Relaxed structures from a DFT study of an adlayer of EtCp on Ir(211)

They can include metastable forms and reference structures, such as a clean host or a free molecule. Learned potentials proposed many of the starting structures, and made any amorphous part.

A slab (C42H54Ir120), relaxed in rev-vdW-DF2 with the first 60 atoms held:
216
Lattice="13.643 0 0 -2.7286 13.3674 0 0 0 30" pbc="T T F"
Ir 6.822 0 6
Ir -0.273 1.337 6
Ir 6.276 2.674 6
Ir -0.819 4.01 6
Ir 5.73 5.347 6
Ir -1.364 6.684 6
Ir 5.184 8.02 6
Ir -1.91 9.357 6
Ir 4.639 10.694 6
Ir -2.456 12.031 6
Ir 2.183 0.446 6.788
Ir 8.732 1.782 6.788
Ir 1.637 3.119 6.788
Ir 8.186 4.456 6.788
Ir 1.091 5.792 6.788
Ir 7.64 7.129 6.788
Ir 0.546 8.466 6.788
Ir 7.094 9.803 6.788
Ir 0 11.139 6.788
Ir 6.549 12.476 6.788
Ir 11.187 0.891 7.575
Ir 4.093 2.228 7.575
Ir 10.642 3.565 7.575
Ir 3.547 4.901 7.575
Ir 10.096 6.238 7.575
Ir 3.002 7.575 7.575
Ir 9.55 8.912 7.575
Ir 2.456 10.248 7.575
Ir 9.004 11.585 7.575
Ir 1.91 12.922 7.575
Ir 0 0 8.363
Ir 6.549 1.337 8.363
Ir -0.546 2.674 8.363
Ir 6.003 4.01 8.363
Ir -1.091 5.347 8.363
Ir 5.457 6.684 8.363
Ir -1.637 8.02 8.363
Ir 4.912 9.357 8.363
Ir -2.183 10.694 8.363
Ir 4.366 12.031 8.363
Ir 9.004 0.446 9.151
Ir 1.91 1.782 9.151
Ir 8.459 3.119 9.151
Ir 1.364 4.456 9.151
Ir 7.913 5.792 9.151
Ir 0.819 7.129 9.151
Ir 7.367 8.466 9.151
Ir 0.273 9.803 9.151
Ir 6.822 11.139 9.151
Ir -0.273 12.476 9.151
Ir 4.366 0.891 9.938
Ir 10.914 2.228 9.938
Ir 3.82 3.565 9.938
Ir 10.369 4.901 9.938
Ir 3.274 6.238 9.938
Ir 9.823 7.575 9.938
Ir 2.729 8.912 9.938
Ir 9.277 10.248 9.938
Ir 2.183 11.585 9.938
Ir 8.732 12.922 9.938
Ir 6.816 0.005 10.684
Ir 13.359 1.325 10.706
Ir 6.253 2.675 10.709
Ir 12.793 4.005 10.71
Ir 5.706 5.343 10.723
Ir 12.258 6.681 10.706
Ir 5.16 8.013 10.716
Ir 11.712 9.35 10.726
Ir 4.618 10.684 10.7
Ir 11.17 12.031 10.73
Ir 2.151 0.438 11.473
Ir 8.713 1.772 11.484
Ir 1.605 3.112 11.46
Ir 8.158 4.452 11.484
Ir 1.056 5.799 11.474
Ir 7.62 7.121 11.493
Ir 0.517 8.46 11.466
Ir 7.08 9.779 11.486
Ir -0.032 11.136 11.466
Ir 6.527 12.472 11.469
Ir 11.206 0.885 12.282
Ir 4.101 2.244 12.301
Ir 10.653 3.559 12.303
Ir 3.55 4.907 12.322
Ir 10.091 6.232 12.302
Ir 2.986 7.577 12.276
Ir 9.561 8.874 12.267
Ir 2.452 10.29 12.313
Ir 9.027 11.59 12.25
Ir 1.91 12.942 12.305
Ir 4.384 12.029 12.996
Ir 6.541 1.362 13.064
Ir -0.539 2.659 13.099
Ir 6.015 3.997 13.119
Ir 12.545 5.347 13.097
Ir 5.423 6.666 13.062
Ir 11.989 7.997 13.112
Ir 4.896 9.355 13.087
Ir -2.173 10.665 13.27
Ir 0.018 0.009 13.377
Ir 0.28 9.804 13.736
Ir 1.897 1.826 13.775
Ir 8.441 3.099 13.789
Ir 1.319 4.437 13.754
Ir 6.764 11.136 13.771
Ir -0.248 12.454 13.795
Ir 8.932 0.385 13.886
Ir 7.875 5.76 13.862
Ir 0.742 7.147 13.891
Ir 7.249 8.454 13.913
Ir 2.656 8.943 14.542
Ir 9.149 10.231 14.467
Ir 4.25 0.891 14.579
Ir 10.867 2.163 14.562
Ir 3.725 3.586 14.598
Ir 10.321 4.852 14.569
Ir 3.158 6.231 14.553
Ir 9.753 7.54 14.628
Ir 8.624 12.845 14.561
Ir 2.534 11.678 14.685
C -1.866 10.827 15.444
C -1.255 12.189 15.595
C -2.452 13.118 15.574
C 5.295 13.191 15.746
H 12.779 3.909 15.811
H 5.498 7.52 15.824
C 6.586 7.537 15.768
H -1.28 9.969 15.805
C 7.393 6.279 15.913
C 3.803 12.997 15.896
H 0.426 0.76 15.98
C 10.383 10.897 15.958
H 6.03 0.572 16.089
C 0.852 7.272 16.06
C 7.385 8.684 16.096
C 10.012 12.346 16.126
H 8.298 0.774 16.247
C 11.778 3.65 16.156
H 5.772 4.936 16.195
C 1.948 6.278 16.326
H -1.259 7.654 16.326
C 1.512 8.593 16.325
C 8.721 6.777 16.4
H 6.974 9.633 16.434
H -0.557 12.302 16.442
C 4.567 2.446 16.463
H 5.642 2.622 16.509
H -0.756 5.98 16.484
C 8.734 8.2 16.487
C 5.855 12.03 16.472
C 11.415 2.336 16.642
H 7.342 4.238 16.596
H 1.701 5.272 16.642
C 2.9 8.394 16.64
C 3.943 1.137 16.717
C 10.81 4.607 16.666
C 6.733 5.153 16.689
C 3.174 6.948 16.653
C -0.47 7.005 16.747
H 0.94 9.461 16.661
C 3.558 11.814 16.693
H 6.92 11.94 16.68
H 12.198 1.6 16.803
C 3.58 3.468 16.782
H 10.183 10.27 16.836
H 11.13 5.606 16.962
H 9.326 6.172 17.06
C 4.874 11.277 17.072
H 4.519 0.33 17.178
H 3.889 4.437 17.176
H 3.996 6.517 17.226
H 9.356 8.732 17.207
H 3.505 9.115 17.165
C 2.64 1.429 17.31
H 0.562 3.831 17.289
C 2.424 2.773 17.384
H 2.721 11.715 17.397
C 10.265 2.516 17.544
C 9.912 3.839 17.527
C 9.53 12.563 17.566
H 11.871 0.201 17.736
H 1.972 0.662 17.692
H 8.677 11.883 17.732
H 5.294 9.269 17.788
H 9.692 0.483 17.941
C 1.267 3.453 18.052
H 9.075 4.256 18.086
C 6.515 5.5 18.169
C 5.111 10.284 18.182
H 5.915 6.418 18.285
C -0.4 7.161 18.272
C 9.632 1.473 18.415
H 0.033 1.72 18.535
H 8.557 1.696 18.533
H -2.169 12.904 18.531
H 1.642 4.35 18.576
H -0.173 8.198 18.562
H 7.243 10.59 18.584
H 10.945 11.214 18.578
C 10.594 12.256 18.633
H 5.992 4.685 18.693
H 7.468 5.677 18.692
H 0.379 6.515 18.707
H -1.36 6.886 18.739
H 4.188 10.21 18.785
C 0.488 2.584 19.037
C 6.277 10.645 19.109
H -0.328 3.162 19.496
H 6.169 11.666 19.505
H 10.178 12.417 19.64
H 11.359 1.194 19.737
C 10.283 1.409 19.807
H 1.141 2.204 19.837
H 6.325 9.945 19.956
H 10.172 2.37 20.331
H 9.817 0.624 20.422

A slab (C42H54Ir120), relaxed in rev-vdW-DF2 with the first 60 atoms held:
216
Lattice="13.643 0 0 -2.7286 13.3674 0 0 0 30" pbc="T T F"
Ir 6.822 0 6
Ir -0.273 1.337 6
Ir 6.276 2.674 6
Ir -0.819 4.01 6
Ir 5.73 5.347 6
Ir -1.364 6.684 6
Ir 5.184 8.02 6
Ir -1.91 9.357 6
Ir 4.639 10.694 6
Ir -2.456 12.031 6
Ir 2.183 0.446 6.788
Ir 8.732 1.782 6.788
Ir 1.637 3.119 6.788
Ir 8.186 4.456 6.788
Ir 1.091 5.792 6.788
Ir 7.64 7.129 6.788
Ir 0.546 8.466 6.788
Ir 7.094 9.803 6.788
Ir 0 11.139 6.788
Ir 6.549 12.476 6.788
Ir 11.187 0.891 7.575
Ir 4.093 2.228 7.575
Ir 10.642 3.565 7.575
Ir 3.547 4.901 7.575
Ir 10.096 6.238 7.575
Ir 3.002 7.575 7.575
Ir 9.55 8.912 7.575
Ir 2.456 10.248 7.575
Ir 9.004 11.585 7.575
Ir 1.91 12.922 7.575
Ir 0 0 8.363
Ir 6.549 1.337 8.363
Ir -0.546 2.674 8.363
Ir 6.003 4.01 8.363
Ir -1.091 5.347 8.363
Ir 5.457 6.684 8.363
Ir -1.637 8.02 8.363
Ir 4.912 9.357 8.363
Ir -2.183 10.694 8.363
Ir 4.366 12.031 8.363
Ir 9.004 0.446 9.151
Ir 1.91 1.782 9.151
Ir 8.459 3.119 9.151
Ir 1.364 4.456 9.151
Ir 7.913 5.792 9.151
Ir 0.819 7.129 9.151
Ir 7.367 8.466 9.151
Ir 0.273 9.803 9.151
Ir 6.822 11.139 9.151
Ir -0.273 12.476 9.151
Ir 4.366 0.891 9.938
Ir 10.914 2.228 9.938
Ir 3.82 3.565 9.938
Ir 10.369 4.901 9.938
Ir 3.274 6.238 9.938
Ir 9.823 7.575 9.938
Ir 2.729 8.912 9.938
Ir 9.277 10.248 9.938
Ir 2.183 11.585 9.938
Ir 8.732 12.922 9.938
Ir 6.795 0.004 10.716
Ir 13.351 1.339 10.704
Ir 6.257 2.679 10.72
Ir 12.799 4.011 10.73
Ir 5.715 5.343 10.723
Ir 12.25 6.677 10.735
Ir 5.165 8.014 10.715
Ir 11.71 9.336 10.718
Ir 4.615 10.687 10.703
Ir 11.168 12.022 10.701
Ir 6.524 12.471 11.445
Ir 2.163 0.454 11.471
Ir 8.71 1.796 11.466
Ir 1.623 3.117 11.47
Ir 8.169 4.463 11.505
Ir 1.066 5.791 11.475
Ir 7.636 7.116 11.495
Ir 0.515 8.445 11.48
Ir 7.088 9.775 11.476
Ir -0.022 11.132 11.451
Ir 11.203 0.895 12.27
Ir 4.1 2.244 12.281
Ir 10.645 3.574 12.301
Ir 3.559 4.923 12.319
Ir 2.993 7.579 12.277
Ir 9.546 8.924 12.337
Ir 2.466 10.246 12.274
Ir 9.014 11.559 12.286
Ir 1.923 12.948 12.299
Ir 10.086 6.221 12.368
Ir -2.714 13.366 13.044
Ir 6.556 1.338 13.117
Ir -0.539 2.669 13.116
Ir 5.999 4.004 13.117
Ir 12.537 5.351 13.147
Ir 5.437 6.688 13.065
Ir 11.985 8.005 13.145
Ir 4.91 9.379 13.093
Ir -2.163 10.68 13.076
Ir 4.364 12.034 13.103
Ir 8.996 0.389 13.731
Ir 1.308 4.461 13.736
Ir 6.775 11.156 13.743
Ir 0.242 9.832 13.759
Ir -0.265 12.443 13.756
Ir 1.862 1.723 13.864
Ir 8.396 3.075 13.853
Ir 7.85 5.805 13.87
Ir 0.747 7.132 13.921
Ir 7.297 8.533 13.893
Ir 10.856 2.161 14.517
Ir 2.655 8.931 14.524
Ir 2.135 11.564 14.543
Ir 8.712 12.912 14.532
Ir 4.321 0.885 14.571
Ir 3.692 3.565 14.558
Ir 10.269 4.823 14.649
Ir 3.186 6.232 14.565
Ir 9.385 10.321 14.647
Ir 9.737 7.565 14.669
H 5.429 7.625 15.712
C 6.516 7.638 15.713
C 7.291 6.373 15.901
H -1.579 12.532 15.925
C 2.006 1.661 16.021
C 8.545 2.815 15.982
C 0.966 7.249 16.105
C 7.283 8.783 16.068
C 11.017 12.305 16.132
C 9.584 1.784 16.229
C 2.346 3.078 16.246
H 5.446 5.411 16.245
H 5.267 11.856 16.172
H 2.922 13 16.207
H 7.536 2.593 16.346
C 1.593 8.596 16.341
C 9.985 13.255 16.299
H 9.307 0.748 16.427
C 3.25 0.913 16.418
H 12.886 0.956 16.353
H 1.058 1.319 16.44
H 1.538 3.788 16.404
C 9.207 4.081 16.393
C 2.097 6.302 16.391
C 8.626 6.886 16.415
H 6.842 9.726 16.386
H -1.219 9.991 16.378
C 10.542 10.971 16.418
H 6.756 4.317 16.472
H -0.673 5.955 16.506
H -1.11 7.646 16.47
C 8.62 8.303 16.489
C 3.014 11.914 16.458
C 2.999 8.461 16.624
C 8.762 12.545 16.641
C 10.812 2.415 16.654
C 3.707 3.211 16.687
C 6.457 5.348 16.674
C 3.305 7.026 16.656
H 0.998 9.448 16.671
C 9.121 11.119 16.711
C 4.268 1.859 16.809
C 10.562 3.852 16.787
C -0.332 6.951 16.819
C 4.422 11.659 16.835
H 8.61 4.811 16.905
H 1.891 5.348 16.867
H 0.459 13.287 16.863
H 11.145 8.988 17.047
C 11.533 10.015 17.034
H 9.267 6.349 17.105
H 3.619 9.216 17.105
H 11.595 1.933 17.239
H 4.145 6.624 17.221
H 9.234 8.803 17.231
H 7.951 12.958 17.241
H 4.104 4.047 17.264
H 8.559 10.475 17.381
H 5.987 0.755 17.591
H 6.082 2.516 17.711
H 11.133 5.708 17.702
C 2.244 11.555 17.665
C 5.395 1.658 17.786
H 12.357 4.441 17.794
H 1.16 11.611 17.761
C 11.272 4.63 17.854
C 4.478 11.249 18.142
C 6.435 5.611 18.185
C -0.155 7.035 18.344
H 6.126 6.643 18.416
H 6.597 11.23 18.374
H -1.315 11.485 18.445
H 5.828 8.824 18.473
C -1.726 10.462 18.451
H 7.427 5.462 18.642
H 0.356 7.967 18.63
C 3.113 11.165 18.646
H 5.738 4.929 18.699
H 0.455 6.2 18.725
H -1.121 7.01 18.871
H -0.971 9.794 18.888
C 5.702 10.945 18.952
H 11.038 10.466 19.115
C 4.843 1.59 19.221
H 4.188 0.715 19.342
C 10.764 4.23 19.25
H 10.917 3.157 19.439
H 9.687 4.436 19.351
C 5.8 9.469 19.363
H 4.264 2.492 19.471
H 2.839 10.856 19.657
H 5.667 1.498 19.943
H 5.711 11.571 19.862
H 11.296 4.792 20.032
H 4.93 9.167 19.966
H 6.707 9.275 19.956

A slab (C42H54Ir120), relaxed in rev-vdW-DF2 with the first 60 atoms held:
216
Lattice="13.643 0 0 -2.7286 13.3674 0 0 0 30" pbc="T T F"
Ir 6.822 0 6
Ir -0.273 1.337 6
Ir 6.276 2.674 6
Ir -0.819 4.01 6
Ir 5.73 5.347 6
Ir -1.364 6.684 6
Ir 5.184 8.02 6
Ir -1.91 9.357 6
Ir 4.639 10.694 6
Ir -2.456 12.031 6
Ir 2.183 0.446 6.788
Ir 8.732 1.782 6.788
Ir 1.637 3.119 6.788
Ir 8.186 4.456 6.788
Ir 1.091 5.792 6.788
Ir 7.64 7.129 6.788
Ir 0.546 8.466 6.788
Ir 7.094 9.803 6.788
Ir 0 11.139 6.788
Ir 6.549 12.476 6.788
Ir 11.187 0.891 7.575
Ir 4.093 2.228 7.575
Ir 10.642 3.565 7.575
Ir 3.547 4.901 7.575
Ir 10.096 6.238 7.575
Ir 3.002 7.575 7.575
Ir 9.55 8.912 7.575
Ir 2.456 10.248 7.575
Ir 9.004 11.585 7.575
Ir 1.91 12.922 7.575
Ir 0 0 8.363
Ir 6.549 1.337 8.363
Ir -0.546 2.674 8.363
Ir 6.003 4.01 8.363
Ir -1.091 5.347 8.363
Ir 5.457 6.684 8.363
Ir -1.637 8.02 8.363
Ir 4.912 9.357 8.363
Ir -2.183 10.694 8.363
Ir 4.366 12.031 8.363
Ir 9.004 0.446 9.151
Ir 1.91 1.782 9.151
Ir 8.459 3.119 9.151
Ir 1.364 4.456 9.151
Ir 7.913 5.792 9.151
Ir 0.819 7.129 9.151
Ir 7.367 8.466 9.151
Ir 0.273 9.803 9.151
Ir 6.822 11.139 9.151
Ir -0.273 12.476 9.151
Ir 4.366 0.891 9.938
Ir 10.914 2.228 9.938
Ir 3.82 3.565 9.938
Ir 10.369 4.901 9.938
Ir 3.274 6.238 9.938
Ir 9.823 7.575 9.938
Ir 2.729 8.912 9.938
Ir 9.277 10.248 9.938
Ir 2.183 11.585 9.938
Ir 8.732 12.922 9.938
Ir 6.798 0.009 10.711
Ir 13.355 1.336 10.691
Ir 6.257 2.663 10.737
Ir 12.8 4.007 10.711
Ir 5.711 5.336 10.719
Ir 12.265 6.682 10.708
Ir 5.168 8.015 10.713
Ir 11.723 9.342 10.697
Ir 4.618 10.684 10.705
Ir 11.162 12.021 10.693
Ir 2.157 0.444 11.463
Ir 8.693 1.785 11.479
Ir 1.618 3.108 11.471
Ir 8.155 4.473 11.507
Ir 1.063 5.799 11.48
Ir 7.611 7.122 11.511
Ir 0.538 8.434 11.491
Ir 7.073 9.793 11.497
Ir -0.023 11.131 11.453
Ir 6.51 12.48 11.468
Ir 11.19 0.878 12.293
Ir 4.1 2.234 12.292
Ir 10.631 3.57 12.292
Ir 3.557 4.894 12.303
Ir 10.08 6.235 12.289
Ir 3.006 7.585 12.266
Ir 9.552 8.898 12.252
Ir 2.468 10.237 12.3
Ir 9.007 11.588 12.278
Ir 1.934 12.966 12.298
Ir 4.367 12.023 13.043
Ir 10.912 13.363 13.035
Ir 13.089 2.664 13.069
Ir 5.998 3.97 13.133
Ir 12.54 5.354 13.079
Ir 5.421 6.67 13.058
Ir 11.992 8.016 13.09
Ir 4.907 9.377 13.105
Ir 11.461 10.672 13.077
Ir 6.551 1.286 13.46
Ir 1.299 4.458 13.722
Ir -0.298 12.411 13.74
Ir 9.043 0.451 13.817
Ir 1.809 1.73 13.846
Ir 8.424 3.148 13.795
Ir 0.239 9.829 13.753
Ir 6.815 11.166 13.796
Ir 7.296 8.506 13.927
Ir 7.831 5.773 14.024
Ir 0.722 7.131 14.039
Ir 10.894 2.244 14.549
Ir 3.233 6.231 14.507
Ir 9.814 7.602 14.513
Ir 9.262 10.264 14.532
Ir 2.185 11.614 14.542
Ir 4.145 0.837 14.617
Ir 3.634 3.526 14.57
Ir 10.395 4.883 14.582
Ir 2.654 8.944 14.574
Ir 8.798 12.932 14.606
H -2.357 12.59 15.546
C 6.805 0.597 15.555
C 8.282 0.42 15.766
C 6.429 7.774 15.78
C 6.741 6.323 15.888
H 5.414 8.144 15.897
C 1.788 1.688 15.993
C 10.364 12.212 15.987
C 3.449 12.63 15.994
H 6.427 1.473 16.099
H 12.594 5.097 16.062
H 4.824 5.417 16.126
C 0.987 6.416 16.149
H 11.989 7.63 16.145
C 7.607 8.511 16.122
C 11.936 2.945 16.241
C 11.767 4.416 16.19
C 8.131 6.226 16.182
C 0.499 7.764 16.17
H 8.77 1.269 16.255
H 12.93 2.503 16.303
C 2.31 3.061 16.275
C 8.746 7.566 16.33
C 2.901 0.754 16.41
H 0.784 1.437 16.354
H 0.383 5.552 16.403
C 2.44 6.386 16.435
C 1.681 8.643 16.442
H -0.987 9.245 16.371
H 11.128 10.165 16.375
C 10.233 10.791 16.366
C 5.752 12.48 16.394
H 1.635 3.873 16.543
H 6.179 4.368 16.517
H 7.587 9.515 16.54
H 4.401 9.764 16.487
H -0.692 12.136 16.485
C 5.814 5.402 16.615
C 2.836 7.789 16.602
C 4.559 11.837 16.56
C 4.046 1.566 16.728
C 3.684 2.985 16.688
H 8.5 5.356 16.695
C -0.853 8.189 16.664
H 6.719 12.127 16.75
H 2.661 12.751 16.76
C 9.478 12.979 16.806
C 10.767 2.449 16.95
C 10.583 4.744 16.928
H 12.393 0.657 17.036
H 1.541 9.578 16.989
H 2.827 5.635 17.132
C -0.1 12.813 17.121
H 9.427 7.746 17.176
H 3.729 8.061 17.157
H 4.877 1.209 17.341
H 10.623 1.43 17.292
H 4.189 3.721 17.309
H 10.377 5.733 17.332
C 4.351 10.548 17.265
H 0.854 12.287 17.29
H 7.85 3.363 17.362
C 9.967 3.533 17.374
H 3.316 10.514 17.646
C 9.374 10.803 17.556
C 8.933 12.076 17.826
C 8.67 3.421 18.109
C 5.699 5.817 18.09
H 6.369 10.274 18.06
H 5.298 6.837 18.189
C -0.984 8.04 18.185
H 9.164 9.922 18.163
H 0.94 0.142 18.331
C 5.326 10.262 18.404
H 8.578 1.271 18.507
H -0.908 6.983 18.487
H 11.686 8.424 18.53
C -0.808 13.029 18.465
H 6.683 5.803 18.587
H 8.494 4.354 18.671
H 5.033 5.143 18.652
H -0.198 8.6 18.716
H 5.136 9.272 18.849
H 7.115 12.735 18.771
H -0.98 12.064 18.967
C 8.172 12.543 19.032
H 2.524 0.296 19.133
C 8.55 2.223 19.055
H 5.228 11.014 19.202
H 11.305 0.16 19.33
H 7.594 2.262 19.598
H 9.365 2.216 19.794
H 7.785 10.612 19.985
C 8.232 11.588 20.224
H 9.273 11.413 20.534
H 7.683 12.002 21.082

A slab (C42H54Ir120), relaxed in rev-vdW-DF2 with the first 60 atoms held:
216
Lattice="13.643 0 0 -2.7286 13.3674 0 0 0 30" pbc="T T F"
Ir 6.822 0 6
Ir -0.273 1.337 6
Ir 6.276 2.674 6
Ir -0.819 4.01 6
Ir 5.73 5.347 6
Ir -1.364 6.684 6
Ir 5.184 8.02 6
Ir -1.91 9.357 6
Ir 4.639 10.694 6
Ir -2.456 12.031 6
Ir 2.183 0.446 6.788
Ir 8.732 1.782 6.788
Ir 1.637 3.119 6.788
Ir 8.186 4.456 6.788
Ir 1.091 5.792 6.788
Ir 7.64 7.129 6.788
Ir 0.546 8.466 6.788
Ir 7.094 9.803 6.788
Ir 0 11.139 6.788
Ir 6.549 12.476 6.788
Ir 11.187 0.891 7.575
Ir 4.093 2.228 7.575
Ir 10.642 3.565 7.575
Ir 3.547 4.901 7.575
Ir 10.096 6.238 7.575
Ir 3.002 7.575 7.575
Ir 9.55 8.912 7.575
Ir 2.456 10.248 7.575
Ir 9.004 11.585 7.575
Ir 1.91 12.922 7.575
Ir 0 0 8.363
Ir 6.549 1.337 8.363
Ir -0.546 2.674 8.363
Ir 6.003 4.01 8.363
Ir -1.091 5.347 8.363
Ir 5.457 6.684 8.363
Ir -1.637 8.02 8.363
Ir 4.912 9.357 8.363
Ir -2.183 10.694 8.363
Ir 4.366 12.031 8.363
Ir 9.004 0.446 9.151
Ir 1.91 1.782 9.151
Ir 8.459 3.119 9.151
Ir 1.364 4.456 9.151
Ir 7.913 5.792 9.151
Ir 0.819 7.129 9.151
Ir 7.367 8.466 9.151
Ir 0.273 9.803 9.151
Ir 6.822 11.139 9.151
Ir -0.273 12.476 9.151
Ir 4.366 0.891 9.938
Ir 10.914 2.228 9.938
Ir 3.82 3.565 9.938
Ir 10.369 4.901 9.938
Ir 3.274 6.238 9.938
Ir 9.823 7.575 9.938
Ir 2.729 8.912 9.938
Ir 9.277 10.248 9.938
Ir 2.183 11.585 9.938
Ir 8.732 12.922 9.938
Ir 6.8 0.006 10.712
Ir 13.356 1.336 10.687
Ir 6.257 2.659 10.736
Ir 12.802 4.008 10.71
Ir 5.713 5.335 10.719
Ir 12.263 6.683 10.708
Ir 5.167 8.012 10.711
Ir 11.719 9.343 10.703
Ir 4.618 10.681 10.705
Ir 11.161 12.023 10.695
Ir 2.153 0.444 11.463
Ir 8.692 1.781 11.478
Ir 1.622 3.107 11.471
Ir 8.156 4.47 11.505
Ir 1.062 5.8 11.479
Ir 7.614 7.12 11.509
Ir 0.535 8.434 11.492
Ir 7.071 9.784 11.505
Ir -0.02 11.133 11.454
Ir 6.515 12.474 11.466
Ir 11.198 0.895 12.271
Ir 4.097 2.234 12.29
Ir 10.631 3.575 12.288
Ir 3.561 4.894 12.304
Ir 10.08 6.244 12.292
Ir 3 7.581 12.263
Ir 9.539 8.914 12.28
Ir 2.468 10.237 12.3
Ir 9.007 11.578 12.283
Ir 1.94 12.965 12.302
Ir 4.374 12.013 13.043
Ir 13.094 2.664 13.06
Ir 6.002 3.956 13.128
Ir 12.539 5.357 13.079
Ir 5.419 6.662 13.057
Ir 11.988 8.017 13.094
Ir 4.903 9.363 13.104
Ir -2.171 10.681 13.061
Ir 10.91 13.363 13.057
Ir 6.562 1.273 13.463
Ir 1.299 4.459 13.72
Ir -0.295 12.419 13.743
Ir 9.061 0.446 13.82
Ir 8.43 3.137 13.791
Ir 0.244 9.832 13.754
Ir 6.811 11.143 13.8
Ir 1.809 1.731 13.853
Ir 7.287 8.487 13.931
Ir 7.829 5.755 14.016
Ir 0.716 7.136 14.04
Ir 10.93 2.242 14.545
Ir 3.227 6.229 14.505
Ir 9.802 7.592 14.523
Ir 2.188 11.615 14.544
Ir 8.705 12.892 14.541
Ir 4.154 0.842 14.615
Ir 3.638 3.529 14.568
Ir 10.386 4.877 14.576
Ir 2.654 8.943 14.574
Ir 9.365 10.279 14.591
C 6.824 0.581 15.557
H -2.162 11.504 15.645
C 8.302 0.418 15.771
C 6.401 7.722 15.772
C 6.717 6.272 15.873
H 5.387 8.098 15.885
C 1.81 1.708 15.998
C 3.469 12.608 15.997
H 6.438 1.456 16.099
H 12.517 5.233 16.12
H 4.808 5.364 16.145
C 0.97 6.418 16.14
C 7.576 8.455 16.116
C 10.472 11.475 16.056
H 13.063 2.641 16.171
C 12.042 3.017 16.176
C 11.754 4.473 16.189
C 8.106 6.169 16.169
H 11.986 7.627 16.185
C 0.494 7.773 16.17
H 8.788 1.266 16.262
C 2.335 3.079 16.278
C 8.719 7.508 16.329
C 2.921 0.773 16.412
H 0.814 1.463 16.38
H 0.363 5.553 16.383
C 2.423 6.37 16.428
C 1.689 8.636 16.445
H -1.021 9.254 16.406
C 5.776 12.477 16.391
C 9.743 12.717 16.416
H 13.032 0.289 16.478
H 6.178 4.319 16.519
H 7.553 9.465 16.515
H -0.746 12.209 16.514
H 1.661 3.889 16.553
C 5.805 5.351 16.616
C 2.834 7.765 16.598
H 3.996 9.826 16.569
C 4.594 11.82 16.552
C 4.07 1.578 16.725
C 3.708 2.997 16.688
H 8.465 5.292 16.686
C -0.854 8.198 16.687
C 9.943 10.409 16.847
H 6.733 12.118 16.766
H 2.683 12.744 16.761
C 10.935 2.386 16.868
C 10.564 4.66 16.969
H 10.468 9.473 17.021
H 1.565 9.567 17.002
H 2.803 5.615 17.123
H 3.735 8.022 17.15
C -0.095 12.845 17.13
H 10.933 1.362 17.221
H 9.377 7.672 17.195
H 4.9 1.218 17.338
H 4.213 3.729 17.311
C 4.454 10.534 17.279
H 0.839 12.274 17.253
H 7.951 3.046 17.385
C 10.05 3.395 17.357
H 10.269 5.613 17.402
H 5.455 10.144 17.529
C 8.912 12.331 17.561
C 9.011 10.985 17.813
C 8.78 3.17 18.114
C 5.722 5.775 18.092
H 8.309 13.023 18.148
H 5.344 6.804 18.193
C -0.935 8.027 18.211
H 2.595 11.02 18.34
H 1.028 0.241 18.415
H 8.917 1.019 18.509
H -0.822 6.969 18.495
C -0.74 13.078 18.503
H 6.713 5.74 18.573
H 11.739 8.38 18.598
H 7.743 9.415 18.562
C 3.609 10.647 18.555
H 8.538 4.084 18.683
H 5.05 5.118 18.667
H -0.144 8.599 18.723
C 8.378 10.234 18.948
H -0.938 12.117 19.002
C 8.795 1.963 19.059
H 3.506 9.671 19.054
H 2.648 0.308 19.154
H 4.073 11.347 19.268
H 6.723 11.591 19.375
H 9.181 9.72 19.511
H 7.847 1.898 19.613
H 9.614 2.044 19.789
C 7.556 11.1 19.901
H 8.175 11.888 20.358
H 7.13 10.492 20.711
